Relaxed point defects in LuBr3Sb (P-3)

Each is one defect in a periodic cell, named by the atoms that it adds and removes. Nearby atoms may have rearranged, and its site needn't be the most stable one. Unless it was free, the lattice is the bulk crystal's, which may come from another functional.

One Lu vacancy (Br54Lu17Sb18, charge -3), relaxed in r2SCAN+rVV10:
89
Lattice="10.4248 6.0188 0 0 12.0375 0 0 0 24.1781" pbc="T T T"
Br 2.226 3.884 1.469
Br 5.955 6.022 1.496
Br 2.237 8.17 1.488
Br 9.2 8.169 1.466
Br 5.709 9.891 1.487
Br 2.483 12.035 1.486
Br 9.424 12.022 1.468
Br 5.708 14.182 1.497
Br 9.19 15.91 1.496
Br 1.231 1.871 4.751
Br 4.481 4.014 4.759
Br 1.238 6.148 4.756
Br 8.184 6.144 4.765
Br 4.701 7.897 4.764
Br 1.016 10.031 4.762
Br 7.955 10.03 4.753
Br 4.708 12.158 4.767
Br 8.181 13.91 4.759
Lu 3.471 2.006 6.346
Lu 0 8.023 6.348
Lu 6.948 8.025 6.35
Lu 3.474 6.017 6.356
Lu 0.002 12.037 6.354
Lu 6.952 12.034 6.353
Br 2.428 4.007 7.901
Br 5.731 6.123 7.908
Br 2.244 7.902 7.918
Br 9.205 7.921 7.902
Br 5.924 10.029 7.916
Br 9.212 12.131 7.9
Br 2.252 12.153 7.916
Br 5.731 13.942 7.895
Br 9.392 16.046 7.907
Sb 4.63 12.044 11.347
Sb 4.583 4.031 11.372
Sb 8.11 6.034 11.378
Sb 4.606 8.055 11.365
Sb 1.196 10.013 11.376
Sb 8.147 14.02 11.357
Sb 1.124 1.994 11.492
Sb 1.158 5.973 11.489
Sb 8.132 10.023 11.463
Sb 5.773 6.034 13.006
Sb 5.802 14.056 12.987
Sb 9.28 16.043 13.007
Sb 2.324 8.018 13.09
Sb 9.225 7.996 13.149
Sb 5.76 10.049 13.054
Sb 2.355 11.997 13.075
Sb 9.24 12.054 13.131
Sb 2.338 3.971 13.155
Br 1.083 1.914 16.102
Br 1.285 5.999 16.106
Br 8.058 10.149 16.099
Br 4.729 4.121 16.239
Br 8.157 5.896 16.242
Br 7.979 14.072 16.243
Br 4.554 8.016 16.326
Br 1.188 10.121 16.328
Br 4.695 11.989 16.332
Lu -0.001 0.257 17.824
Lu 3.269 5.897 17.822
Lu 3.479 10.04 17.802
Lu 7.171 11.916 17.823
Lu 6.954 4.016 17.872
Br 5.723 5.953 19.334
Br 5.899 14.021 19.338
Br 9.246 16.156 19.337
Br 2.459 8.041 19.411
Br 5.715 10.148 19.418
Br 2.259 11.92 19.417
Br 2.358 4.122 19.488
Br 9.345 7.953 19.492
Br 9.165 12.017 19.49
Br 1.226 2.082 22.515
Br 4.697 3.921 22.528
Br 1.062 6.04 22.517
Br 7.997 6.012 22.53
Br 4.678 8.1 22.535
Br 8.143 9.935 22.516
Br 1.203 9.954 22.538
Br 4.546 12.04 22.538
Br 8.161 14.146 22.528
Lu 3.473 2.015 24.033
Lu 0.002 4.013 23.982
Lu 6.951 4.012 24.045
Lu 6.955 8.024 24.032
Lu 3.477 10.031 24.038
Lu 10.42 14.039 24.034

One Sb vacancy (Br54Lu18Sb17, charge +1), loosely relaxed in r2SCAN+rVV10:
89
Lattice="10.4248 6.0188 0 0 12.0375 0 0 0 24.1781" pbc="T T T"
Lu 3.471 2.008 0.011
Lu 6.947 8.027 0.001
Lu 10.423 10.031 0.003
Lu 10.42 14.046 0.007
Br 2.247 3.908 1.577
Br 5.914 6.015 1.564
Br 2.253 8.136 1.569
Br 9.2 8.139 1.573
Br 5.725 9.929 1.565
Br 2.443 12.03 1.573
Br 9.388 12.035 1.573
Br 5.73 14.153 1.572
Br 9.194 15.941 1.575
Br 1.216 1.889 4.75
Br 1.204 6.115 4.742
Br 8.174 6.109 4.748
Br 4.683 7.938 4.724
Br 7.982 10.064 4.742
Br 4.522 4.001 4.752
Br 1.034 10.015 4.765
Br 4.693 12.136 4.757
Br 8.143 13.961 4.794
Lu 3.476 6.027 6.261
Lu 6.954 8.042 6.259
Lu 0 12.027 6.304
Lu 6.935 12.04 6.327
Lu 3.471 14.036 6.295
Lu 10.419 14.026 6.313
Br 5.742 6.144 7.841
Br 2.42 4.025 7.852
Br 2.252 7.881 7.892
Br 9.211 7.94 7.858
Br 5.899 10.012 7.887
Br 2.262 12.128 7.879
Br 9.192 12.123 7.892
Br 9.441 16.036 7.931
Br 5.678 13.896 7.952
Sb 4.545 4.442 10.992
Sb 1.43 2.091 11.096
Sb 8.3 5.978 11.106
Sb 4.264 7.858 11.289
Sb 8 9.852 11.273
Sb 1.661 10.158 11.322
Sb 7.943 13.961 11.275
Sb 0.721 6.206 11.384
Sb 2.339 4.24 12.757
Sb 9.534 7.934 12.773
Sb 5.477 14.422 12.768
Sb 9.429 16.018 12.785
Sb 2.803 12.379 12.858
Sb 6.161 6.005 13.004
Sb 6.008 9.053 13.142
Sb 8.858 11.936 13.071
Sb 2.125 7.989 13.154
Br 1.252 10.201 16.247
Br 4.741 11.858 16.231
Br 7.931 14.051 16.247
Br 1.04 2.028 16.304
Br 4.661 4.134 16.319
Br 1.195 5.887 16.318
Br 8.171 5.919 16.279
Br 4.479 7.987 16.329
Br 8.153 10.068 16.35
Lu -0.001 0.007 17.869
Lu 6.938 4.02 17.869
Lu 3.443 6.004 17.929
Lu 3.474 10.033 17.882
Lu 10.414 10.018 17.922
Lu 6.952 12.036 17.867
Br 5.727 5.914 19.437
Br 2.401 8.041 19.432
Br 5.721 10.153 19.434
Br 2.262 11.95 19.409
Br 9.198 11.954 19.426
Br 5.897 14.04 19.403
Br 9.216 16.133 19.393
Br 2.241 4.106 19.475
Br 9.385 7.999 19.454
Br 1.218 2.107 22.621
Br 4.688 3.899 22.61
Br 1.028 6.023 22.615
Br 7.981 6.021 22.61
Br 4.696 8.132 22.604
Br 1.212 9.923 22.612
Br 8.17 9.922 22.609
Br 4.5 12.046 22.611
Br 8.172 14.15 22.606
Lu 3.473 10.03 24.173
Lu 6.948 16.047 24.174

One Sb vacancy (Br54Lu18Sb17, charge -1), relaxed in r2SCAN+rVV10:
89
Lattice="10.4248 6.0188 0 0 12.0375 0 0 0 24.1781" pbc="T T T"
Lu 3.476 2.006 0.005
Lu 0.002 8.024 0.007
Lu 6.952 8.024 0.006
Br 2.248 3.903 1.566
Br 5.92 6.012 1.564
Br 2.258 8.137 1.569
Br 9.208 8.135 1.569
Br 5.722 9.923 1.563
Br 2.444 12.032 1.565
Br 9.394 12.032 1.567
Br 5.733 14.156 1.565
Br 9.197 15.942 1.564
Br 1.227 1.877 4.734
Br 4.503 4.012 4.745
Br 1.224 6.127 4.739
Br 4.707 7.892 4.728
Br 1.009 10.035 4.732
Br 7.96 10.032 4.734
Br 4.704 12.154 4.738
Br 8.168 13.929 4.748
Br 8.173 6.121 4.751
Lu 3.474 2.005 6.325
Lu 3.473 6.017 6.328
Lu 0.002 8.022 6.324
Lu 6.947 8.023 6.326
Lu 0.002 12.035 6.333
Lu 6.947 12.033 6.332
Br 2.283 7.963 7.835
Br 9.224 7.955 7.844
Br 2.434 4.012 7.873
Br 5.726 6.122 7.879
Br 5.905 10.026 7.878
Br 2.261 12.14 7.876
Br 9.213 12.133 7.866
Br 5.713 13.912 7.891
Br 9.396 16.043 7.887
Sb 8.08 6.041 11.16
Sb 1.203 6.154 11.153
Sb 1.378 10.171 11.232
Sb 1.1 2.04 11.322
Sb 4.641 3.757 11.33
Sb 4.677 8.177 11.327
Sb 8.159 10.041 11.298
Sb 7.884 13.914 11.296
Sb 2.253 4.125 12.85
Sb 5.821 5.949 12.849
Sb 9.278 16.068 12.753
Sb 9.187 7.978 12.949
Sb 2.328 8.107 12.908
Sb 9.371 12.062 12.87
Sb 2.527 12.247 12.91
Sb 5.415 13.417 12.887
Sb 5.898 10.212 12.967
Br 1.047 2.012 16.305
Br 4.686 4.105 16.288
Br 1.207 5.942 16.324
Br 8.168 5.914 16.306
Br 4.524 8.034 16.316
Br 1.229 10.131 16.304
Br 8.168 10.134 16.313
Br 7.967 14.034 16.281
Br 4.669 11.95 16.378
Lu 3.481 6.013 17.842
Lu 0.005 12.034 17.841
Lu 6.948 16.045 17.837
Lu 0.002 4.013 17.853
Lu 3.47 10.022 17.88
Lu 6.955 12.033 17.864
Br 2.259 4.122 19.433
Br 5.725 5.895 19.433
Br 9.407 8.019 19.435
Br 5.943 14.045 19.45
Br 9.199 16.16 19.426
Br 2.457 8.001 19.453
Br 5.734 10.139 19.455
Br 2.231 11.911 19.461
Br 9.204 11.919 19.45
Br 1.227 2.114 22.614
Br 4.69 3.9 22.611
Br 1.033 6.021 22.616
Br 7.982 6.023 22.61
Br 4.701 8.128 22.618
Br 1.216 9.919 22.613
Br 8.167 9.919 22.613
Br 4.508 12.042 22.615
Br 8.179 14.149 22.614
Lu 6.949 4.011 24.168
Lu 3.473 10.03 24.171
Lu 10.424 10.029 24.173

One Br vacancy (Br53Lu18Sb18, charge +1), relaxed in r2SCAN+rVV10:
89
Lattice="10.4248 6.0188 0 0 12.0375 0 0 0 24.1781" pbc="T T T"
Br 2.251 3.894 1.599
Br 5.921 6.015 1.561
Br 2.256 8.148 1.576
Br 9.209 8.139 1.568
Br 5.723 9.918 1.571
Br 2.452 12.032 1.577
Br 9.42 12.034 1.587
Br 5.72 14.192 1.594
Br 9.199 15.944 1.566
Br 8.168 6.144 4.677
Br 4.716 7.862 4.696
Br 1.014 10.038 4.734
Br 8.005 10.036 4.683
Br 4.718 12.179 4.701
Br 8.162 13.912 4.678
Br 1.309 1.829 4.809
Br 1.314 6.201 4.806
Lu 10.335 5.976 6.287
Lu 6.997 8.054 6.264
Lu 6.998 12.009 6.274
Lu 10.336 14.09 6.277
Lu 3.408 6.387 6.515
Lu 3.41 13.67 6.508
Br 2.656 4.009 7.6
Br 5.766 6.123 7.814
Br 9.219 7.93 7.846
Br 5.892 10.028 7.816
Br 9.227 12.135 7.844
Br 5.768 13.954 7.803
Br 9.26 16.048 7.848
Br 2.143 8.127 8
Br 2.143 11.941 8.003
Sb 1.16 2.021 11.272
Sb 4.628 4.016 11.275
Sb 1.175 5.995 11.276
Sb 8.109 6.008 11.272
Sb 4.626 8.033 11.272
Sb 1.143 10.032 11.315
Sb 8.113 10.039 11.257
Sb 4.631 12.026 11.271
Sb 8.103 14.061 11.268
Sb 2.323 3.998 12.949
Sb 5.789 6.024 12.922
Sb 2.313 8.007 12.937
Sb 9.257 8.026 12.915
Sb 5.802 10.024 12.925
Sb 9.267 12.046 12.911
Sb 2.317 12.051 12.932
Sb 5.784 14.035 12.92
Sb 9.245 16.047 12.955
Br 1.041 2.014 16.295
Br 4.693 4.115 16.291
Br 1.216 5.924 16.297
Br 8.166 5.925 16.298
Br 4.518 8.032 16.294
Br 1.219 10.136 16.289
Br 8.169 10.136 16.29
Br 4.693 11.94 16.293
Br 7.994 14.051 16.295
Lu 0.003 0.003 17.861
Lu 6.949 4.016 17.867
Lu 3.478 6.022 17.861
Lu 3.475 10.036 17.865
Lu 10.424 10.036 17.867
Lu 6.953 12.04 17.86
Br 2.256 4.126 19.427
Br 5.729 5.917 19.429
Br 2.443 8.025 19.426
Br 9.394 8.025 19.428
Br 5.731 10.145 19.427
Br 2.255 11.936 19.429
Br 9.203 11.936 19.43
Br 5.918 14.043 19.427
Br 9.206 16.163 19.427
Br 1.225 2.109 22.619
Br 4.688 3.906 22.615
Br 1.048 6.023 22.619
Br 7.995 6.026 22.608
Br 4.699 8.128 22.611
Br 1.214 9.928 22.614
Br 8.171 9.935 22.619
Br 4.526 12.047 22.622
Br 8.169 14.132 22.619
Lu 3.476 2.007 24.174
Lu 0.007 4.015 24.167
Lu 6.955 4.014 24.15
Lu 0.003 8.026 24.17
Lu 6.954 8.028 24.163
Lu 3.476 10.033 24.157

One Br vacancy (Br53Lu18Sb18, charge -1), relaxed in r2SCAN+rVV10:
89
Lattice="10.4248 6.0188 0 0 12.0375 0 0 0 24.1781" pbc="T T T"
Lu 3.481 2.015 0.038
Lu 0.014 4.011 0.04
Lu 0.001 8.028 0.034
Lu 6.955 8.031 0.021
Lu 3.48 10.033 0.02
Br 5.927 6.008 1.548
Br 2.27 3.912 1.596
Br 2.261 8.139 1.579
Br 9.211 8.128 1.578
Br 5.727 9.925 1.581
Br 2.444 12.034 1.577
Br 9.393 12.036 1.582
Br 5.743 14.188 1.574
Br 9.211 15.961 1.57
Br 8.234 6.11 4.746
Br 4.712 7.625 4.677
Br 7.877 10.03 4.716
Br 4.717 12.425 4.685
Br 1.199 1.947 4.77
Br 1.213 6.079 4.757
Br 1.112 10.03 4.823
Br 8.239 13.923 4.755
Lu 3.49 2.297 6.323
Lu 3.484 5.725 6.323
Lu 6.902 7.969 6.277
Lu 6.901 12.079 6.294
Lu 0.071 7.983 6.362
Lu 0.061 12.068 6.364
Br 5.788 10.02 7.764
Br 5.772 6.054 7.878
Br 2.26 7.791 7.928
Br 9.151 7.95 7.866
Br 9.168 12.089 7.857
Br 2.26 12.265 7.911
Br 5.785 14.019 7.876
Br 9.393 16.042 7.873
Br 2.294 4.005 8.142
Sb 1.115 2.016 11.247
Sb 4.644 4.034 11.225
Sb 1.126 6.015 11.241
Sb 4.626 8.027 11.216
Sb 1.168 10.049 11.193
Sb 4.638 12.049 11.203
Sb 8.115 14.029 11.236
Sb 8.106 6 11.257
Sb 8.11 10.019 11.251
Sb 2.321 4.008 12.878
Sb 5.78 6.036 12.901
Sb 2.297 8.039 12.866
Sb 9.237 8.006 12.926
Sb 5.768 10.038 12.876
Sb 2.325 12.042 12.869
Sb 9.248 12.026 12.915
Sb 5.78 14.05 12.877
Sb 9.295 16.024 12.886
Br 1.046 2.017 16.303
Br 4.692 4.115 16.296
Br 1.215 5.926 16.3
Br 8.169 5.922 16.3
Br 4.515 8.037 16.299
Br 1.22 10.138 16.295
Br 8.163 10.127 16.306
Br 4.692 11.947 16.302
Br 7.993 14.052 16.301
Lu 0.005 0.003 17.854
Lu 0 4.021 17.862
Lu 6.949 4.02 17.858
Lu 3.478 6.023 17.851
Lu 3.475 10.041 17.86
Lu 6.952 12.042 17.856
Br 2.253 4.137 19.431
Br 5.727 5.917 19.428
Br 2.452 8.026 19.428
Br 9.406 8.025 19.431
Br 5.726 10.155 19.434
Br 2.25 11.932 19.436
Br 9.201 11.933 19.434
Br 5.928 14.047 19.431
Br 9.202 16.171 19.428
Br 1.236 2.126 22.626
Br 4.7 3.896 22.612
Br 1.036 6.023 22.636
Br 7.985 6.037 22.604
Br 4.709 8.146 22.611
Br 1.228 9.912 22.62
Br 8.189 9.922 22.626
Br 4.507 12.049 22.629
Br 8.191 14.151 22.607
Lu 6.965 16.054 24.173

One interstitial Lu atom (Br54Lu19Sb18, charge +3), loosely relaxed in r2SCAN+rVV10:
91
Lattice="10.4248 6.0188 0 0 12.0375 0 0 0 24.1781" pbc="T T T"
Br 2.256 3.912 1.551
Br 5.9 6.017 1.551
Br 2.267 8.122 1.554
Br 9.205 8.141 1.57
Br 5.72 9.911 1.569
Br 2.448 12.032 1.569
Br 9.397 12.038 1.573
Br 5.73 14.159 1.571
Br 9.19 15.931 1.562
Br 1.27 1.966 4.678
Br 1.221 6.027 4.749
Br 8.046 6.096 4.676
Br 1.068 9.911 4.674
Br 4.556 4.023 4.758
Br 4.621 7.907 4.755
Br 8.022 9.996 4.829
Br 4.66 12.07 4.823
Br 8.133 13.942 4.826
Lu 10.41 18.034 5.88
Lu 0.021 7.891 6.247
Lu 3.543 2.05 6.255
Lu 3.462 5.983 6.333
Lu 6.831 8.018 6.259
Lu 6.937 12.001 6.352
Br 9.33 7.832 7.836
Br 2.123 12.034 7.843
Br 9.36 16.164 7.842
Br 2.447 3.946 7.91
Br 5.729 6.13 7.917
Br 2.209 7.887 7.904
Br 9.191 12.176 7.947
Br 5.949 9.97 7.955
Br 5.672 13.87 7.955
Lu 10.41 18.023 9.694
Sb 4.61 4.019 11.316
Sb 1.17 5.995 11.324
Sb 4.634 8.056 11.327
Sb 8.125 10.069 11.32
Sb 4.635 12.059 11.339
Sb 8.116 14.084 11.299
Sb 8.029 6.056 11.508
Sb 1.239 9.984 11.515
Sb 1.134 2 11.583
Sb 5.668 6.027 13.049
Sb 5.812 10.05 13
Sb 9.265 12.084 12.986
Sb 5.812 14.066 12.988
Sb 2.35 4.065 13.063
Sb 2.369 7.916 13.066
Sb 9.168 8.109 13.134
Sb 2.407 12.015 13.14
Sb 9.26 16.038 13.055
Br 1.029 2.03 16.297
Br 4.712 4.166 16.303
Br 1.247 5.918 16.301
Br 8.183 5.931 16.3
Br 4.497 8.044 16.296
Br 1.235 10.165 16.307
Br 8.197 10.173 16.289
Br 4.699 11.951 16.287
Br 7.99 14.09 16.282
Lu 0.01 0.022 17.925
Lu 0.009 4.033 17.928
Lu 6.966 4.04 17.925
Lu 3.484 6.039 17.945
Lu 3.491 10.061 17.923
Lu 6.964 12.071 17.884
Br 9.373 8.046 19.444
Br 2.434 8.054 19.449
Br 5.765 10.154 19.422
Br 2.276 11.975 19.444
Br 9.216 11.976 19.429
Br 5.915 14.062 19.43
Br 9.233 16.158 19.444
Br 2.271 4.123 19.458
Br 5.75 5.952 19.455
Br 1.215 2.098 22.622
Br 4.683 3.908 22.597
Br 1.044 6.02 22.6
Br 8.009 6.022 22.615
Br 4.7 8.13 22.6
Br 1.205 9.94 22.614
Br 8.156 9.937 22.609
Br 4.528 12.039 22.609
Br 8.169 14.14 22.611
Lu 6.941 4.014 24.146
Lu 3.475 10.031 24.149
Lu 0.005 8.019 24.157
Lu 6.951 8.025 24.157
Lu 10.42 10.037 24.152
Lu 3.482 14.042 24.159

One interstitial Lu atom (Br54Lu19Sb18, charge +1), relaxed in r2SCAN+rVV10:
91
Lattice="10.4248 6.0188 0 0 12.0375 0 0 0 24.1781" pbc="T T T"
Br 2.246 3.897 1.542
Br 5.919 6.016 1.538
Br 9.204 8.128 1.532
Br 5.73 9.918 1.533
Br 2.438 12.027 1.529
Br 5.734 14.144 1.535
Br 2.26 8.141 1.561
Br 9.395 12.021 1.56
Br 9.193 15.935 1.569
Br 1.119 1.799 4.589
Br 4.515 4.045 4.568
Br 4.747 12.024 4.573
Br 1.186 6.088 4.722
Br 8.153 6.075 4.68
Br 4.667 7.935 4.675
Br 8.022 9.995 4.673
Br 1.058 9.978 4.779
Br 8.16 13.942 4.751
Lu 3.469 13.989 5.89
Lu 3.483 6.023 6.19
Lu 6.945 8.01 6.221
Lu 6.97 11.964 6.211
Lu 10.417 13.992 6.325
Lu 10.35 18 6.254
Br 2.375 3.833 7.656
Br 5.739 6.073 7.73
Br 2.361 12.156 7.729
Br 5.606 13.931 7.703
Br 9.186 7.871 7.83
Br 5.911 10.004 7.815
Br 2.263 7.792 7.884
Br 9.149 12.09 7.857
Br 9.42 16.023 7.905
Lu 3.405 1.969 9.794
Sb 4.808 4.315 10.713
Sb 0.946 2.201 11.309
Sb 0.993 6.174 11.283
Sb 1.238 10.154 11.266
Sb 8.28 13.929 11.327
Sb 8.109 9.885 11.422
Sb 4.759 12.001 11.39
Sb 8.026 5.905 11.479
Sb 4.709 7.883 11.481
Sb 2.634 4.153 12.557
Sb 5.717 14.428 12.616
Sb 2.306 12.265 12.851
Sb 2.259 8.108 12.961
Sb 9.413 15.951 12.99
Sb 5.807 9.946 13.097
Sb 9.241 11.903 13.085
Sb 8.791 7.902 13.328
Sb 6.143 6.502 13.515
Br 1.249 5.865 16.3
Br 1.249 10.188 16.343
Br 4.692 11.949 16.345
Br 7.933 14.047 16.312
Br 1.044 2.008 16.352
Br 4.702 4.105 16.382
Br 8.212 5.881 16.409
Br 4.493 8.044 16.366
Br 8.145 10.096 16.392
Lu 0.007 4.014 17.922
Lu 3.473 6.016 17.925
Lu 3.478 10.05 17.938
Lu 6.949 12.04 17.919
Lu 0.038 12.047 17.968
Lu 6.954 16.037 17.961
Br 2.256 4.123 19.487
Br 5.733 5.929 19.478
Br 2.414 8.029 19.463
Br 9.397 8.033 19.494
Br 5.74 10.138 19.481
Br 2.289 11.954 19.51
Br 9.224 11.964 19.451
Br 5.915 14.027 19.5
Br 9.24 16.128 19.489
Br 1.218 2.101 22.594
Br 4.69 3.912 22.597
Br 1.045 6.028 22.609
Br 8.003 6.016 22.596
Br 4.689 8.112 22.589
Br 1.206 9.921 22.606
Br 8.162 9.935 22.591
Br 4.527 12.037 22.598
Br 8.175 14.132 22.611
Lu 6.949 8.023 24.135
Lu 3.476 10.024 24.135
Lu 10.422 10.03 24.138
Lu 3.474 14.042 24.139
Lu 6.955 16.048 24.144
Lu -0.001 8.022 24.174

One interstitial Lu atom (Br54Lu19Sb18, charge +2, atomic moments summing to 0.5 μB), relaxed in r2SCAN+rVV10:
91
Lattice="10.4248 6.0188 0 0 12.0375 0 0 0 24.1781" pbc="T T T"
Lu 3.474 2.005 0.006
Lu 0 4.015 -0.001
Lu 6.948 8.025 0.005
Lu 10.423 14.043 0.007
Br 2.252 3.907 1.585
Br 5.906 6.012 1.578
Br 2.26 8.127 1.579
Br 9.201 8.144 1.593
Br 5.721 9.912 1.599
Br 2.452 12.027 1.591
Br 9.399 12.033 1.597
Br 5.725 14.158 1.595
Br 9.189 15.931 1.596
Br 1.26 1.925 4.689
Br 8.087 6.094 4.686
Br 1.05 9.913 4.696
Br 4.546 3.999 4.769
Br 1.211 6.049 4.772
Br 4.654 7.902 4.766
Br 8.027 10.002 4.828
Br 4.674 12.071 4.822
Br 8.127 13.938 4.839
Lu 10.418 18.019 5.988
Lu 3.471 5.983 6.331
Lu 0.005 7.917 6.293
Lu 6.885 7.999 6.276
Lu 3.514 14.059 6.277
Lu 6.938 11.994 6.365
Br 9.304 7.807 7.848
Br 2.134 12.043 7.846
Br 2.429 3.959 7.891
Br 5.741 6.1 7.9
Br 2.231 7.892 7.899
Br 5.948 9.955 7.946
Br 9.384 16.14 7.857
Br 9.189 12.158 7.963
Br 5.662 13.858 7.96
Lu 10.413 18.004 9.851
Sb 1.23 2.175 11.299
Sb 4.649 4 11.281
Sb 1.134 6.014 11.292
Sb 4.613 8.013 11.338
Sb 8.053 10.109 11.336
Sb 8.103 14.096 11.297
Sb 7.937 6.111 11.408
Sb 4.689 12.004 11.354
Sb 1.296 9.92 11.456
Sb 9.309 8.093 12.917
Sb 2.311 12.134 12.928
Sb 9.271 16.122 12.92
Sb 9.255 12.099 12.984
Sb 5.805 14.056 12.988
Sb 2.469 4.255 13.075
Sb 5.554 5.981 13.094
Sb 2.393 7.794 13.105
Sb 5.774 9.982 13.054
Br 1.033 2.049 16.288
Br 4.692 4.123 16.343
Br 1.217 5.944 16.341
Br 8.169 5.926 16.282
Br 4.52 8.034 16.324
Br 1.248 10.18 16.258
Br 8.189 10.163 16.288
Br 4.7 11.96 16.283
Br 8.002 14.085 16.299
Lu 0.008 0.025 17.866
Lu 6.968 4.038 17.915
Lu 3.477 6.033 17.936
Lu 10.423 10.045 17.918
Lu 3.48 10.067 17.891
Lu 6.96 12.066 17.876
Br 9.375 8.026 19.428
Br 2.429 8.063 19.438
Br 5.744 10.162 19.42
Br 2.261 11.976 19.417
Br 9.2 11.957 19.443
Br 5.921 14.058 19.436
Br 9.242 16.171 19.424
Br 2.26 4.122 19.461
Br 5.75 5.95 19.451
Br 1.215 2.102 22.632
Br 4.688 3.904 22.623
Br 1.038 6.024 22.625
Br 7.996 6.02 22.633
Br 4.699 8.127 22.618
Br 1.212 9.931 22.632
Br 8.164 9.927 22.628
Br 4.515 12.041 22.626
Br 8.17 14.142 22.625
Lu 3.479 10.027 24.174
Lu 6.946 16.046 24.175

One interstitial Sb atom (Br54Lu18Sb19, charge +1), relaxed in r2SCAN+rVV10:
91
Lattice="10.4248 6.0188 0 0 12.0375 0 0 0 24.1781" pbc="T T T"
Br 2.294 3.969 1.53
Br 5.942 6.06 1.541
Br 2.298 8.167 1.541
Br 9.249 8.183 1.542
Br 2.474 12.076 1.545
Br 9.425 12.073 1.546
Br 5.77 14.199 1.543
Br 9.235 15.993 1.543
Br 5.765 9.974 1.556
Br 1.275 1.993 4.62
Br 8.207 6.179 4.638
Br 1.099 10.058 4.634
Br 4.794 12.187 4.643
Br 4.598 4.106 4.651
Br 1.28 6.141 4.676
Br 4.734 7.994 4.714
Br 8.07 10.081 4.719
Br 8.22 13.971 4.687
Lu 0.069 0.067 6.122
Lu 3.56 2.075 6.144
Lu 3.529 6.067 6.243
Lu 0.073 8.052 6.195
Lu 7.008 8.061 6.233
Lu 7.005 12.082 6.256
Br 2.349 12.17 7.653
Br 9.408 16.108 7.708
Br 2.504 4.026 7.782
Br 5.806 6.126 7.785
Br 9.295 7.936 7.798
Br 2.294 7.956 7.838
Br 5.968 10.058 7.823
Br 9.253 12.247 7.849
Br 5.744 13.963 7.825
Sb 0.794 10.819 10.556
Sb 8.497 5.929 10.892
Sb 5.088 7.876 11.125
Sb 8.168 10.281 11.058
Sb 1.394 5.842 11.213
Sb 1.183 1.904 11.262
Sb 4.307 11.714 11.339
Sb 7.776 14.148 11.254
Sb 4.524 3.852 11.373
Sb 9.149 8.1 12.658
Sb 9.399 12.271 12.784
Sb 0.519 9.292 12.909
Sb 6 9.954 12.868
Sb 2.949 7.496 12.968
Sb 5.546 13.733 12.953
Sb 2.26 3.845 13.058
Sb 2.033 11.84 13.106
Sb 5.505 5.873 13.164
Sb 8.13 16.306 13.157
Br 1.017 2.025 16.302
Br 4.724 4.135 16.347
Br 1.27 5.972 16.288
Br 8.21 10.216 16.252
Br 4.688 11.938 16.313
Br 8.008 14.113 16.307
Br 8.181 6.017 16.393
Br 4.563 8.095 16.368
Br 1.205 10.12 16.461
Lu 0.019 4.078 17.862
Lu 6.981 4.061 17.932
Lu 3.506 6.065 17.906
Lu 6.977 12.083 17.861
Lu 0.019 0.065 17.97
Lu 3.507 10.075 17.974
Br 2.272 4.151 19.418
Br 9.238 12.009 19.403
Br 5.938 14.068 19.437
Br 5.747 5.958 19.47
Br 2.473 8.047 19.489
Br 9.406 8.121 19.456
Br 5.797 10.194 19.457
Br 2.302 12.026 19.476
Br 9.22 16.212 19.5
Br 1.26 2.152 22.593
Br 4.724 3.946 22.591
Br 1.061 6.072 22.582
Br 8.019 6.075 22.598
Br 4.738 8.176 22.595
Br 1.251 9.973 22.605
Br 8.196 9.975 22.598
Br 4.55 12.085 22.602
Br 8.206 14.188 22.597
Lu 0.038 4.059 24.145
Lu 3.511 2.05 24.165
Lu 6.984 4.059 24.151
Lu 0.033 8.067 24.166
Lu 6.985 8.074 24.17
Lu 3.516 10.072 24.161

One interstitial Sb atom (Br54Lu18Sb19, charge +3), relaxed in r2SCAN+rVV10:
91
Lattice="10.4248 6.0188 0 0 12.0375 0 0 0 24.1781" pbc="T T T"
Br 2.252 3.909 1.554
Br 5.92 6.013 1.552
Br 2.251 8.138 1.569
Br 9.206 8.136 1.556
Br 5.729 9.921 1.565
Br 2.445 12.039 1.567
Br 9.391 12.034 1.557
Br 5.731 14.16 1.552
Br 9.196 15.943 1.555
Br 1.173 1.979 4.728
Br 4.57 4.015 4.746
Br 1.178 6.046 4.736
Br 8.144 6.077 4.733
Br 4.701 7.923 4.712
Br 1.036 10.042 4.712
Br 8.077 10.039 4.735
Br 4.695 12.137 4.719
Br 8.133 13.986 4.758
Lu 0.003 0.031 6.204
Lu 3.446 2.011 6.202
Lu 3.458 6.022 6.204
Lu 0.013 8.009 6.202
Lu 6.974 8.043 6.202
Lu 6.961 12.012 6.22
Br 2.28 7.958 7.808
Br 5.909 10.014 7.83
Br 2.251 12.136 7.819
Br 2.558 4.022 7.909
Br 5.682 6.217 7.896
Br 9.15 7.826 7.915
Br 9.152 12.255 7.916
Br 5.635 13.787 7.928
Br 9.51 16.051 7.899
Sb 6.936 16 9.868
Sb 1.242 6.233 10.847
Sb 1.224 2 10.872
Sb 8.039 10.095 10.914
Sb 4.773 7.912 11.294
Sb 1.01 10.1 11.287
Sb 4.633 12.023 11.317
Sb 8.025 5.804 11.909
Sb 4.82 3.941 11.962
Sb 7.933 14.155 11.993
Sb 2.04 4.134 12.6
Sb 9.362 8.185 12.574
Sb 9.497 11.847 12.649
Sb 2.33 8.046 12.8
Sb 2.199 12.18 12.833
Sb 5.938 9.985 12.873
Sb 5.651 6.221 13.459
Sb 5.565 13.71 13.491
Sb 9.539 15.975 13.47
Br 0.982 2.001 16.168
Br 1.262 5.886 16.174
Br 8.17 5.896 16.245
Br 8.183 10.195 16.167
Br 7.951 14.036 16.239
Br 4.688 4.091 16.258
Br 4.471 8.062 16.305
Br 1.286 10.163 16.288
Br 4.677 11.861 16.316
Lu 10.423 10.035 17.801
Lu 0.019 0.023 17.866
Lu 6.947 4.011 17.9
Lu 3.453 6.014 17.872
Lu 6.958 12 17.888
Lu 3.468 10.022 17.999
Br 2.25 4.072 19.342
Br 9.347 8.048 19.333
Br 9.249 11.959 19.344
Br 5.727 5.933 19.381
Br 2.381 7.98 19.425
Br 5.779 10.097 19.435
Br 2.25 11.99 19.43
Br 5.912 14.023 19.39
Br 9.231 16.145 19.367
Br 1.221 2.111 22.583
Br 4.69 3.902 22.58
Br 1.036 6.023 22.586
Br 7.983 6.026 22.577
Br 4.69 8.128 22.596
Br 1.22 9.928 22.595
Br 8.167 9.924 22.583
Br 4.512 12.037 22.594
Br 8.177 14.148 22.579
Lu 0 4.012 24.148
Lu 6.951 4.013 24.142
Lu 3.473 2.007 24.156
Lu -0.001 8.026 24.159
Lu 6.95 8.025 24.156
Lu 3.474 10.032 24.165
